Relaxed point defects in ZnSnP2 (I-42d)

Each is one defect in a periodic cell, named by the atoms that it adds and removes. Nearby atoms may have rearranged, and its site needn't be the most stable one. Unless it was free, the lattice is the bulk crystal's, which may come from another functional.

One P vacancy (P23Sn12Zn12, charge -2, atomic moments summing to 0.5 μB), relaxed in r2SCAN+rVV10:
47
Lattice="2.8149 -8.4447 -5.6438 2.8149 8.4447 -5.6438 8.4447 -2.8149 5.6438" pbc="T T T"
Zn 5.673 -2.797 -8.445
Zn 5.475 2.979 -8.262
P 4.26 -4.095 -7.112
P 7.104 -1.557 -7.037
P 4.24 1.454 -7.023
Zn 2.851 -2.835 -5.714
Zn 2.998 -8.357 -5.573
Zn 8.433 -2.881 -5.624
Sn 5.696 -0.08 -5.631
Zn 2.845 2.827 -5.639
Sn 5.266 -5.881 -5.518
P 7.083 -4.321 -4.323
P 12.883 -4.17 -4.255
P 4.1 -1.434 -4.241
P 9.743 -1.43 -4.243
P 7.173 1.415 -4.23
P 4.147 4.236 -4.245
Sn 5.164 -8.214 -3.072
Sn 5.688 -2.855 -2.89
Sn 11.276 -2.842 -2.854
Zn 8.365 -5.654 -2.848
Zn 2.878 0.025 -2.829
Zn 8.466 -0.002 -2.83
Sn 5.627 2.806 -2.79
P 6.981 -7.021 -1.505
P 9.833 -4.366 -1.45
P 9.94 -10.004 -1.382
P 4.295 -4.346 -1.396
P 1.474 -1.257 -1.384
P 7.028 -1.289 -1.422
P 4.187 1.335 -1.384
P 9.892 1.302 -1.424
P 7.076 4.343 -1.411
Sn 8.429 -8.458 -0.076
Zn 5.727 -5.694 -0.026
Sn 2.902 -2.777 0.034
Sn 8.46 -2.812 -0.023
Zn 5.574 -0.012 -0.024
Sn 8.487 2.829 0.019
P 10.006 -7.064 1.374
P 6.925 -4.211 1.409
P 9.983 -1.4 1.403
P 6.901 1.398 1.377
P 4.262 -1.287 1.497
Sn 8.508 -5.597 2.824
Zn 5.629 -2.757 2.821
Sn 8.444 0.038 2.81

One Zn vacancy (P24Sn12Zn11, charge -1, atomic moments summing to 0.6 μB), relaxed in r2SCAN+rVV10:
47
Lattice="2.8149 -8.4447 -5.6438 2.8149 8.4447 -5.6438 8.4447 -2.8149 5.6438" pbc="T T T"
Zn 5.573 -2.743 -8.515
P 4.229 -4.1 -7.071
P 7.029 -1.519 -7.063
P 4.219 1.514 -7.064
Zn 8.446 -2.81 -5.657
Sn 11.289 -0.051 -5.659
Zn 2.819 2.82 -5.65
Sn 5.571 -5.664 -5.606
Sn 5.621 -0.003 -5.639
Zn 8.453 2.809 -5.637
Sn 5.622 5.65 -5.624
P 3.999 -7.212 -4.397
P 12.892 -4.076 -4.359
P 7.147 -4.225 -4.242
P 4.084 -1.427 -4.224
P 9.735 -1.422 -4.224
P 7.15 1.411 -4.223
P 4.094 4.228 -4.223
Sn 5.588 -8.395 -2.854
Zn 2.86 -5.723 -2.882
Sn 11.298 -2.868 -2.859
Zn 8.44 -5.632 -2.829
Sn 5.633 -2.827 -2.817
Zn 2.797 -0.001 -2.801
Zn 8.46 0.001 -2.821
Sn 5.628 2.828 -2.805
Sn 11.281 2.821 -2.79
P 7.047 -6.926 -1.405
P 4.202 -4.366 -1.429
P 9.847 -4.346 -1.411
P 7.042 -1.291 -1.406
P 1.375 -1.236 -1.359
P 4.213 1.298 -1.402
P 9.841 1.297 -1.397
P 7.053 4.337 -1.399
P 9.943 -10.054 -1.338
Zn 11.253 -5.654 -0.01
Sn 8.453 -2.817 0.008
Zn 5.633 0.009 -0.003
Sn 8.496 2.862 0.063
P 9.985 -7.059 1.422
P 6.918 -4.231 1.419
P 4.36 -1.391 1.437
P 9.971 -1.393 1.42
P 6.919 1.412 1.407
Zn 5.668 -2.794 2.862
Sn 8.407 -0.018 2.851

One Sn vacancy (P24Sn11Zn12, charge -3, atomic moments summing to 0.5 μB), loosely relaxed in r2SCAN+rVV10:
47
Lattice="2.8149 -8.4447 -5.6438 2.8149 8.4447 -5.6438 8.4447 -2.8149 5.6438" pbc="T T T"
Zn 5.675 -2.776 -8.413
Sn 8.383 -0.048 -8.41
Zn 5.576 2.77 -8.394
P 4.212 -4.099 -7.035
P 6.903 -1.41 -6.958
P 4.388 1.382 -6.918
Zn 8.364 -2.751 -5.667
Zn 2.896 2.753 -5.679
Sn 5.65 -5.636 -5.647
Sn 11.247 0.008 -5.628
Zn 8.365 2.709 -5.551
Sn 5.635 5.596 -5.641
Zn 2.881 -2.716 -5.546
P 4.31 -1.248 -4.43
P 6.952 1.236 -4.418
P 4.106 -7.031 -4.225
P 7.135 -4.2 -4.214
P 12.781 -4.209 -4.21
P 9.721 -1.405 -4.219
P 4.105 4.209 -4.203
Sn 5.506 -2.743 -2.905
Zn 2.919 -0.102 -2.926
Zn 8.36 0.101 -2.921
Sn 5.73 2.732 -2.916
Zn 8.44 -5.615 -2.82
Sn 11.32 -2.722 -2.75
Sn 11.265 2.812 -2.816
Zn 8.433 5.613 -2.827
P 7.024 -1.296 -1.452
P 9.85 -9.969 -1.414
P 7.028 -6.917 -1.409
P 4.245 -4.357 -1.396
P 9.87 -4.339 -1.414
P 1.441 -1.285 -1.422
P 4.226 1.297 -1.446
P 9.848 1.265 -1.411
P 6.993 4.36 -1.401
Sn 8.429 -2.814 -0.03
Zn 0.015 -0.007 0.003
Zn 5.624 -0.008 -0.036
Sn 8.45 2.843 -0.001
P 9.993 -7.03 1.419
P 6.909 -4.246 1.399
P 4.334 -1.401 1.415
P 9.982 -1.43 1.407
P 6.918 1.404 1.4
Sn 8.469 -0.002 2.814

One interstitial P atom (P25Sn12Zn12, charge +1), loosely relaxed in r2SCAN+rVV10:
49
Lattice="2.8149 -8.4447 -5.6438 2.8149 8.4447 -5.6438 8.4447 -2.8149 5.6438" pbc="T T T"
Zn 5.675 -2.893 -8.427
Sn 8.465 -0.102 -8.419
Zn 5.675 2.905 -8.252
P 4.245 -4.115 -7.028
P 7.042 -1.58 -7.013
P 4.28 1.518 -6.998
Sn 5.732 -5.584 -5.674
Zn 2.847 -2.792 -5.652
Sn 11.047 0.08 -5.66
Zn 2.836 8.068 -5.674
Zn 8.476 -2.847 -5.636
Sn 5.675 -0.014 -5.603
Zn 2.853 2.819 -5.636
P 4.208 -7.016 -4.28
P 12.789 -4.366 -4.185
P 7.212 -4.21 -4.202
P 4.126 -1.41 -4.216
P 9.7 -1.44 -4.211
P 7.221 1.4 -4.218
P 4.147 4.201 -4.217
Sn 11.362 -2.77 -2.872
Zn 8.528 -5.601 -2.819
Sn 5.689 -2.777 -2.818
Zn 2.881 0.045 -2.837
Zn 8.478 0.001 -2.786
Sn 5.687 2.798 -2.821
Zn 8.469 5.549 -2.78
P 6.98 -6.83 -1.493
P 1.524 -1.32 -1.455
P 9.871 -9.923 -1.393
P 4.312 -4.282 -1.358
P 9.926 -4.307 -1.426
P 7.076 -1.27 -1.379
P 4.279 1.276 -1.401
P 9.906 1.277 -1.409
P 7.071 4.311 -1.373
Zn 5.657 -5.604 0.036
Sn 8.5 -2.81 -0.006
Zn 5.649 -0.025 0.022
Sn 8.45 2.736 0.003
Sn 2.871 -2.816 0.052
P 10.683 -9.344 0.7
P 10.024 -7.071 1.355
P 6.967 -4.199 1.43
P 10.018 -1.402 1.414
P 6.915 1.375 1.429
P 4.422 -1.431 1.479
Sn 8.485 -5.637 2.807
Sn 8.496 0.011 2.801

One interstitial P atom (P25Sn12Zn12, charge -1), loosely relaxed in r2SCAN+rVV10:
49
Lattice="2.8149 -8.4447 -5.6438 2.8149 8.4447 -5.6438 8.4447 -2.8149 5.6438" pbc="T T T"
Zn 5.653 -2.828 -8.465
P 7.035 -1.484 -7.07
P 4.229 1.571 -7.056
P 4.291 -4.107 -7.011
Sn 5.715 -5.659 -5.667
Zn 8.468 -2.752 -5.678
Sn 5.646 0.048 -5.644
Zn 2.84 2.788 -5.563
Zn 2.896 8.392 -5.608
P 7.26 -4.26 -4.281
P 4.172 -1.512 -4.328
P 4.13 4.249 -4.252
P 4.154 -7.034 -4.249
P 12.819 -4.192 -4.18
P 9.759 -1.38 -4.22
P 7.201 1.437 -4.224
Sn 5.66 -2.921 -2.952
Zn 2.829 -5.637 -2.858
Sn 5.677 -8.442 -2.843
Sn 11.268 -2.8 -2.792
Zn 2.894 -0.297 -2.846
Zn 8.411 -0.018 -2.798
Sn 5.661 2.864 -2.842
Zn 8.458 -5.619 -2.732
Sn 11.116 2.656 -2.703
P 4.128 1.289 -1.613
P 7.037 4.575 -1.599
P 6.964 -1.384 -1.531
P 9.913 -10.049 -1.359
P 7.078 -6.95 -1.389
P 4.249 -4.377 -1.45
P 9.845 -4.317 -1.397
P 1.398 -1.374 -1.426
P 9.559 1.148 -1.052
Zn 5.491 -0.01 -0.258
Sn 8.347 3.129 -0.056
Sn 8.526 -8.46 0.011
Zn 11.224 -5.655 -0.046
Zn 5.674 -5.606 -0.014
Sn 2.863 -2.823 -0.029
Sn 8.435 -2.738 0.032
P 7.855 0.165 0.854
P 6.513 1.861 0.992
P 4.387 -1.336 1.32
P 9.976 -7.013 1.437
P 6.969 -4.234 1.403
P 10.234 -1.646 1.442
Zn 5.739 -2.702 2.671
Sn 8.799 -0.282 3.004

One interstitial P atom (P25Sn12Zn12, charge -3), loosely relaxed in r2SCAN+rVV10:
49
Lattice="2.8149 -8.4447 -5.6438 2.8149 8.4447 -5.6438 8.4447 -2.8149 5.6438" pbc="T T T"
Zn 5.585 -2.872 -8.412
P 4.293 1.599 -7.223
P 7.034 -1.53 -7.06
P 4.258 -4.002 -6.833
Sn 5.607 0.056 -5.728
Zn 2.843 2.78 -5.678
Zn 8.466 -2.832 -5.647
Sn 11.229 0.032 -5.577
Sn 5.79 -5.517 -5.541
Zn 13.97 -2.88 -5.511
P 4.161 -7.022 -4.274
P 3.805 -0.999 -4.323
P 7.19 1.475 -4.324
P 4.065 4.22 -4.251
P 12.709 -4.302 -4.153
P 9.696 -1.385 -4.203
P 7.386 -4.293 -4.116
Sn 5.592 -2.709 -3.145
Zn 2.901 -5.558 -2.916
Sn 5.637 2.827 -2.879
Sn 5.642 -8.442 -2.832
Zn 8.609 -5.809 -2.831
Sn 11.212 -2.826 -2.79
Zn 8.376 0.039 -2.83
Zn 2.358 0.4 -2.397
P 6.948 -1.312 -1.556
P 4.278 -4.256 -1.503
P 9.758 -4.349 -1.459
P 7.036 4.434 -1.53
P 7.058 -6.911 -1.416
P 9.83 1.299 -1.426
P 4.203 1.379 -1.438
P 9.727 -10.019 -1.257
P 1.305 -1.344 -1.305
Zn 5.576 0 -0.194
Zn 5.669 -5.51 -0.073
Sn 8.362 2.871 -0.072
Zn 11.214 -5.458 -0.018
Sn 2.828 -2.85 -0.027
Sn 8.482 -2.577 0.016
P 10.767 -2.135 0.981
P 8.591 -0.059 1.148
P 6.891 1.327 1.21
P 4.344 -1.356 1.333
P 9.983 -6.948 1.391
P 6.958 -4.108 1.355
Zn 5.656 -2.721 2.747
Sn 8.389 -5.598 2.79
Sn 9.025 -0.541 3.482

One interstitial P atom (P25Sn12Zn12, charge +2, atomic moments summing to 0.5 μB), loosely relaxed in r2SCAN+rVV10:
49
Lattice="2.8149 -8.4447 -5.6438 2.8149 8.4447 -5.6438 8.4447 -2.8149 5.6438" pbc="T T T"
Zn 5.697 -2.861 -8.464
Sn 8.44 -0.093 -8.418
Zn 5.719 2.903 -8.213
P 4.261 -4.072 -7.061
P 7.034 -1.57 -7.015
P 4.271 1.519 -7.001
Sn 5.724 -5.55 -5.711
Zn 2.864 -2.79 -5.672
Sn 10.985 0.105 -5.714
Zn 2.879 8.031 -5.733
Zn 8.478 -2.845 -5.649
Sn 5.672 -0.005 -5.601
Zn 2.861 2.814 -5.615
Zn 8.467 2.846 -5.585
P 4.176 -6.995 -4.307
P 12.796 -4.33 -4.201
P 7.201 -4.205 -4.215
P 4.126 -1.414 -4.223
P 9.696 -1.432 -4.219
P 7.215 1.403 -4.21
P 4.157 4.203 -4.218
Sn 11.338 -2.776 -2.859
Zn 8.528 -5.59 -2.84
Sn 5.701 -2.76 -2.824
Zn 2.899 0.043 -2.845
Zn 8.471 -0.001 -2.792
Sn 11.31 2.75 -2.813
Sn 5.683 2.799 -2.812
Zn 8.478 5.532 -2.78
P 6.943 -6.788 -1.529
P 1.566 -1.367 -1.49
P 9.91 -4.315 -1.421
P 7.082 -1.267 -1.373
P 9.905 1.246 -1.396
P 4.271 1.276 -1.391
P 7.077 4.309 -1.37
P 9.876 -9.886 -1.333
P 4.337 -4.26 -1.349
Sn 8.504 -2.804 0.003
Zn 5.66 -0.012 0.021
Sn 8.462 2.738 0.002
Sn 2.893 -2.821 0.071
P 10.531 -9.481 0.87
P 10.024 -7.126 1.293
P 7.003 -4.225 1.443
P 10.019 -1.404 1.433
P 6.925 1.379 1.435
P 4.43 -1.408 1.488
Sn 8.512 0.03 2.815

One interstitial P atom (P25Sn12Zn12, charge -2, atomic moments summing to 0.6 μB), loosely relaxed in r2SCAN+rVV10:
49
Lattice="2.8149 -8.4447 -5.6438 2.8149 8.4447 -5.6438 8.4447 -2.8149 5.6438" pbc="T T T"
Sn 8.444 -0.004 -8.462
Zn 5.593 -2.864 -8.41
P 4.286 1.62 -7.226
P 7.011 -1.52 -7.035
P 4.273 -4.033 -6.848
Sn 5.598 0.1 -5.724
Zn 2.856 2.815 -5.684
Zn 8.451 -2.817 -5.637
Sn 11.26 0.027 -5.591
Sn 5.781 -5.526 -5.519
Zn 13.981 -2.882 -5.508
P 3.743 -0.99 -4.385
P 4.156 -7.027 -4.269
P 7.182 1.466 -4.289
P 9.708 -1.374 -4.219
P 4.07 4.228 -4.238
P 12.72 -4.293 -4.148
P 7.334 -4.247 -4.103
Sn 5.566 -2.683 -3.07
Zn 2.909 -5.555 -2.912
Sn 5.636 2.839 -2.864
Zn 8.555 -5.797 -2.838
Sn 11.22 -2.808 -2.807
Zn 8.405 0.043 -2.824
Zn 2.446 0.327 -2.449
P 9.763 -4.361 -1.499
P 4.28 -4.269 -1.48
P 6.979 -1.299 -1.531
P 7.024 4.44 -1.509
P 7.054 -6.926 -1.409
P 9.84 1.316 -1.418
P 4.21 1.38 -1.414
P 9.77 -10.031 -1.274
P 1.321 -1.335 -1.302
Zn 5.586 0.001 -0.159
Zn 5.662 -5.546 -0.056
Sn 8.375 2.892 -0.068
Zn 11.179 -5.504 -0.046
Sn 2.838 -2.844 -0.01
Sn 8.455 -2.683 -0.022
P 10.725 -2.126 0.925
P 8.594 -0.029 1.084
P 6.904 1.354 1.227
P 9.991 -6.957 1.395
P 6.939 -4.138 1.371
P 4.349 -1.356 1.359
Sn 8.407 -5.597 2.791
Zn 5.652 -2.736 2.763
Sn 9.03 -0.537 3.4

One interstitial Sn atom (P24Sn13Zn12, charge +3, atomic moments summing to 0.6 μB), loosely relaxed in r2SCAN+rVV10:
49
Lattice="2.8149 -8.4447 -5.6438 2.8149 8.4447 -5.6438 8.4447 -2.8149 5.6438" pbc="T T T"
Zn 5.851 -2.676 -8.309
P 4.321 1.455 -7.168
P 4.198 -4.184 -7.057
P 7.116 -1.392 -6.962
Zn 2.951 2.679 -5.851
Sn 5.674 -5.666 -5.634
Zn 8.392 -2.78 -5.569
Sn 5.63 0.034 -5.575
Sn 11.196 0.022 -5.561
Zn 2.88 8.405 -5.601
P 12.723 -4.261 -4.299
P 4.187 4.258 -4.307
P 4.103 -7.029 -4.234
P 7.183 -4.254 -4.223
P 4.116 -1.439 -4.241
P 9.708 -1.421 -4.178
P 7.201 1.436 -4.221
Zn 2.867 -5.579 -2.857
Sn 5.586 2.748 -2.855
Sn 5.677 -8.371 -2.827
Zn 8.488 -5.651 -2.828
Sn 11.222 -2.856 -2.808
Sn 5.651 -2.839 -2.83
Zn 2.864 -0.029 -2.829
Zn 8.404 -0.035 -2.808
P 6.804 4.504 -1.568
P 7.076 -6.887 -1.395
P 9.847 -4.365 -1.395
P 4.243 -4.347 -1.409
P 1.418 -1.252 -1.428
P 7.026 -1.299 -1.409
P 4.236 1.25 -1.408
P 9.771 1.371 -1.44
P 9.66 -10.163 -1.207
Sn 8.197 3.024 -0.239
Sn 2.907 -2.723 -0.074
Zn 5.656 -5.609 -0.011
Zn 11.254 -5.612 -0.002
Sn 8.421 -2.828 -0.029
Zn 5.675 0.011 -0.011
P 9.989 -7.034 1.414
P 6.916 -4.217 1.422
P 4.372 -1.34 1.41
P 6.996 1.377 1.418
Sn 9.964 1.405 1.423
P 9.939 -1.426 1.465
Sn 8.483 -5.596 2.804
Zn 5.592 -2.817 2.752
Sn 8.23 -0.264 3.052

One interstitial Sn atom (P24Sn13Zn12, charge +1, atomic moments summing to 0.6 μB), relaxed in r2SCAN+rVV10:
49
Lattice="2.8149 -8.4447 -5.6438 2.8149 8.4447 -5.6438 8.4447 -2.8149 5.6438" pbc="T T T"
Zn 5.791 -2.709 -8.289
P 4.293 1.5 -7.146
P 4.174 -4.233 -7.029
P 7.106 -1.402 -6.971
Zn 2.832 -2.831 -5.662
Sn 5.68 -5.669 -5.647
Zn 8.41 -2.774 -5.592
Sn 5.62 0.048 -5.609
Sn 11.233 -0.034 -5.539
Zn 2.946 8.339 -5.521
P 4.126 -1.441 -4.253
P 4.116 4.292 -4.332
P 4.146 -7.034 -4.199
P 7.21 -4.267 -4.232
P 12.72 -4.26 -4.247
P 9.68 -1.404 -4.154
P 7.165 1.447 -4.228
Zn 2.851 -0.038 -2.85
Sn 5.558 2.828 -2.9
Sn 5.714 -8.391 -2.804
Zn 8.515 -5.679 -2.84
Zn 2.876 -5.584 -2.842
Sn 5.676 -2.836 -2.849
Sn 11.241 -2.832 -2.817
Zn 8.389 0.014 -2.801
P 6.793 4.616 -1.688
P 4.241 1.274 -1.458
P 9.744 1.41 -1.457
P 7.124 -6.912 -1.372
P 9.87 -4.372 -1.413
P 4.282 -4.349 -1.416
P 1.468 -1.281 -1.4
P 7.037 -1.302 -1.41
P 9.66 -10.317 -1.075
Sn 8.118 3.119 -0.274
Zn 11.326 -0.076 -0.205
Zn 5.697 0.074 -0.057
Zn 5.674 -5.635 -0.004
Sn 2.949 -2.757 -0.018
Sn 8.45 -2.843 -0.032
P 9.998 -7.036 1.425
P 6.941 -4.227 1.409
P 9.936 -1.454 1.443
P 4.434 -1.279 1.378
P 7.022 1.386 1.396
Sn 9.777 1.402 1.457
Zn 5.648 -2.776 2.714
Sn 8.486 -5.606 2.832
Sn 8.115 -0.374 3.08

Zn in place of one P atom (P23Sn12Zn13, charge -1), loosely relaxed in r2SCAN+rVV10:
48
Lattice="2.8149 -8.4447 -5.6438 2.8149 8.4447 -5.6438 8.4447 -2.8149 5.6438" pbc="T T T"
Zn 5.686 -2.763 -8.492
Zn 5.434 2.916 -8.25
P 4.302 -4.062 -7.116
P 7.106 -1.557 -7.025
P 4.205 1.447 -6.976
Zn 2.902 -2.829 -5.684
Sn 5.586 -5.663 -5.596
Zn 8.493 -2.832 -5.634
Sn 5.694 -0.064 -5.615
Zn 2.806 2.819 -5.624
Zn 3.844 -7.078 -4.325
P 12.776 -4.252 -4.28
P 4.118 4.225 -4.255
P 7.216 -4.221 -4.249
P 4.121 -1.427 -4.211
P 9.772 -1.412 -4.228
P 7.195 1.407 -4.236
Sn 5.532 -8.272 -2.779
Zn 8.456 -5.636 -2.826
Sn 5.683 -2.845 -2.848
Sn 11.282 -2.848 -2.841
Zn 2.849 0.011 -2.809
Zn 8.473 -0.009 -2.827
Sn 5.643 2.81 -2.837
P 9.766 -9.961 -1.533
P 7.121 -6.918 -1.358
P 4.249 -4.35 -1.403
P 9.88 -4.364 -1.409
P 7.049 -1.291 -1.41
P 1.386 -1.23 -1.392
P 4.243 1.317 -1.426
P 9.881 1.291 -1.425
P 7.061 4.334 -1.431
Zn 11.03 5.606 -0.127
Sn 8.495 -8.456 0.008
Zn 5.68 -5.654 -0.01
Sn 2.811 -2.77 0.004
Sn 8.474 -2.814 -0.013
Zn 5.6 -0.022 -0.024
Sn 8.417 2.772 -0.002
P 10.047 -7.039 1.415
P 6.915 -4.203 1.389
P 9.985 -1.409 1.425
P 4.257 -1.332 1.42
P 6.89 1.364 1.401
Zn 5.551 -2.797 2.727
Sn 8.467 -5.595 2.811
Sn 8.469 0.03 2.828

Zn in place of one P atom (P23Sn12Zn13, charge -3), relaxed in r2SCAN+rVV10:
48
Lattice="2.8149 -8.4447 -5.6438 2.8149 8.4447 -5.6438 8.4447 -2.8149 5.6438" pbc="T T T"
Zn 5.672 -2.782 -8.476
Zn 5.586 2.863 -8.388
P 4.268 -4.072 -7.092
P 7.103 -1.543 -7.039
P 4.202 1.544 -6.978
Zn 2.852 -2.83 -5.662
Sn 5.674 -0.025 -5.665
Zn 8.473 -2.82 -5.629
Sn 5.458 -5.732 -5.51
P 7.185 -4.232 -4.269
P 12.818 -4.21 -4.281
P 7.2 1.417 -4.268
P 4.143 4.244 -4.252
Zn 3.787 -7.072 -4.195
P 4.127 -1.412 -4.231
P 9.784 -1.401 -4.237
Sn 5.535 -8.33 -2.929
Sn 5.661 -2.863 -2.851
Zn 8.426 -5.628 -2.823
Sn 11.322 -2.802 -2.826
Zn 2.853 0.01 -2.8
Zn 8.467 -0.004 -2.837
Sn 5.642 2.794 -2.834
P 9.82 -10.013 -1.463
P 7.077 -6.954 -1.41
P 4.205 -4.321 -1.403
P 9.879 -4.336 -1.424
P 1.385 -1.28 -1.44
P 7.035 -1.284 -1.424
P 4.217 1.34 -1.405
P 9.857 1.301 -1.414
P 7.061 4.324 -1.412
Zn 5.667 -5.639 -0.073
Sn 8.504 -8.431 -0.017
Sn 8.459 -2.803 -0.013
Sn 2.862 -2.73 0.007
Zn 5.579 -0.019 -0.022
Zn 11.237 0.015 0.041
Sn 8.428 2.788 0.045
P 9.995 -7.025 1.435
P 6.904 -4.223 1.367
P 9.964 -1.397 1.447
P 6.879 1.359 1.412
P 4.361 -1.39 1.475
Sn 8.454 -5.622 2.774
Zn 5.618 -2.836 2.779
Sn 8.44 0.015 2.865
Zn 8.403 -2.84 5.535

Zn in place of one Sn atom (P24Sn11Zn13, charge -1, atomic moments summing to 0.6 μB), relaxed in r2SCAN+rVV10:
48
Lattice="2.8149 -8.4447 -5.6438 2.8149 8.4447 -5.6438 8.4447 -2.8149 5.6438" pbc="T T T"
Zn 5.667 -2.793 -8.426
Sn 8.403 -0.031 -8.428
Zn 5.602 2.789 -8.434
P 4.224 -4.104 -7.053
P 6.946 -1.454 -6.994
P 4.322 1.449 -6.989
Zn 8.403 -2.778 -5.664
Zn 2.856 2.775 -5.663
Sn 5.636 -5.634 -5.639
Zn 2.839 -2.78 -5.607
Zn 5.624 0.004 -5.585
Sn 11.251 0.005 -5.638
Zn 8.417 2.778 -5.618
Sn 5.635 5.616 -5.639
P 4.171 -1.348 -4.323
P 7.094 1.339 -4.316
P 4.099 -7.042 -4.229
P 7.15 -4.205 -4.232
P 12.795 -4.222 -4.219
P 9.727 -1.417 -4.232
P 4.104 4.199 -4.226
Sn 5.577 -2.774 -2.863
Zn 2.852 -0.052 -2.861
Zn 8.413 0.03 -2.861
Sn 5.674 2.761 -2.854
Zn 8.441 -5.619 -2.825
Sn 11.296 -2.775 -2.779
P 9.844 -9.975 -1.41
P 7.032 -6.918 -1.415
P 4.229 -4.346 -1.413
P 9.857 -4.343 -1.417
P 1.417 -1.292 -1.41
P 7.032 -1.29 -1.428
P 4.214 1.282 -1.425
P 9.847 1.27 -1.418
P 7.022 4.347 -1.413
Sn 8.438 -2.818 -0.014
Zn 0.006 -0.004 -0.001
Zn 5.627 -0.005 -0.017
Sn 8.448 2.821 0.012
P 9.985 -7.04 1.414
P 6.908 -4.232 1.405
P 4.335 -1.397 1.418
P 9.979 -1.417 1.405
P 6.909 1.401 1.406
Sn 8.449 -5.633 2.818
Zn 5.624 -2.817 2.813
Sn 8.451 -0.004 2.821

Zn in place of one Sn atom (P64Sn31Zn33, charge -2), relaxed in r2SCAN+rVV10:
128
Lattice="11.2596 11.2596 0 -11.2596 11.2596 0 0 11.2596 11.2876" pbc="T T T"
Zn -5.63 11.256 0
Zn 5.638 11.269 0
Sn -8.456 14.049 0.023
Sn 8.44 14.071 0.011
Sn -2.801 19.718 0.019
Sn 2.821 19.707 0.015
Zn 0.001 22.525 0.019
P -1.278 4.224 1.402
P -4.346 7.046 1.414
P 1.289 7.037 1.414
P 4.344 9.848 1.394
P -6.925 9.873 1.415
P -1.282 9.857 1.397
P -9.984 12.666 1.444
P -4.344 12.677 1.408
P 1.283 12.67 1.411
P 6.923 12.658 1.425
P -6.917 15.486 1.405
P -1.287 15.486 1.399
P 4.345 15.485 1.404
P -4.341 18.296 1.417
P 1.275 18.306 1.421
P -1.281 21.117 1.426
Sn -2.817 5.622 2.814
Zn -0.005 8.445 2.815
Zn -5.644 8.453 2.816
Zn 5.637 8.456 2.822
Sn -2.822 11.253 2.812
Sn 2.82 11.261 2.813
Zn -5.643 14.068 2.824
Zn 0.001 14.085 2.816
Zn 5.637 14.078 2.817
Sn -8.457 16.876 2.836
Sn -2.803 16.893 2.835
Sn 2.813 16.896 2.819
Zn 0.053 19.752 2.867
Sn 2.749 22.459 2.887
Sn -2.757 22.567 2.879
Zn -0.058 25.302 2.863
P -1.407 7.157 4.233
P -4.226 9.732 4.234
P 1.409 9.731 4.227
P -7.054 12.785 4.226
P -1.408 12.79 4.227
P 4.225 12.789 4.234
P -9.855 15.34 4.235
P -4.23 15.361 4.228
P 1.407 15.364 4.234
P 7.045 15.355 4.236
P -7.031 18.418 4.229
P -1.406 18.438 4.233
P 4.21 18.432 4.24
P -4.208 20.992 4.22
P 1.316 21.061 4.331
P -1.329 23.978 4.314
Zn -2.815 8.446 5.641
Zn 2.823 8.448 5.64
Sn 0.001 11.257 5.643
Zn -2.815 14.083 5.639
Zn 2.821 14.084 5.643
Sn 0.007 16.91 5.645
Sn 5.629 16.888 5.627
Zn 2.765 19.747 5.606
Sn -5.605 22.512 5.64
Zn -0.001 22.528 5.641
Sn 5.609 22.521 5.642
Zn -2.762 25.304 5.597
Sn -0.003 28.125 5.645
Sn -5.627 16.888 5.66
Zn -2.773 19.763 5.679
Zn 2.781 25.288 5.684
P -4.102 12.671 7.044
P -9.729 18.298 7.044
P -4.088 18.313 7.037
P 7.162 18.291 7.048
P -1.451 21.199 6.963
P 1.465 23.841 6.961
P -4.077 23.926 7.041
P -1.53 9.854 7.064
P 1.532 12.671 7.05
P -7.167 15.477 7.054
P -1.528 15.489 7.056
P 4.103 15.491 7.063
P 1.53 18.312 7.057
P -7.155 21.117 7.056
P 4.084 21.117 7.061
P -1.525 26.726 7.065
Sn 5.624 19.71 8.449
Sn -0.05 19.765 8.401
Zn -2.77 22.468 8.415
Zn 2.777 22.576 8.422
Sn -5.619 25.318 8.448
Sn 0.058 25.271 8.401
Zn -2.821 11.268 8.467
Sn -0.003 14.078 8.47
Zn -2.812 16.908 8.464
Zn 2.806 16.902 8.464
Sn -5.621 19.705 8.467
Zn -8.44 22.522 8.468
Sn 5.624 25.333 8.467
Zn -2.806 28.141 8.46
Zn 2.812 28.146 8.467
Sn 0.005 30.957 8.472
P -1.401 23.8 9.847
P -1.406 12.545 9.878
P -4.217 15.608 9.873
P 1.415 15.602 9.885
P -7.04 18.18 9.874
P -1.389 18.188 9.861
P 4.228 18.177 9.875
P -9.853 21.239 9.881
P -4.216 21.246 9.87
P 1.407 21.24 9.852
P 7.037 21.23 9.877
P -7.034 23.809 9.878
P 4.222 23.798 9.875
P -4.223 26.86 9.874
P 1.396 26.857 9.867
P -1.412 29.435 9.882
Zn -5.628 16.896 11.283
Zn -0.004 16.899 11.281
Zn 5.634 16.891 11.286
Sn -2.811 19.698 11.271
Sn 2.797 19.711 11.267
Zn 0.003 22.524 11.263
Sn -2.793 25.317 11.265
Sn 2.814 25.338 11.275
Zn 0.011 28.152 11.284
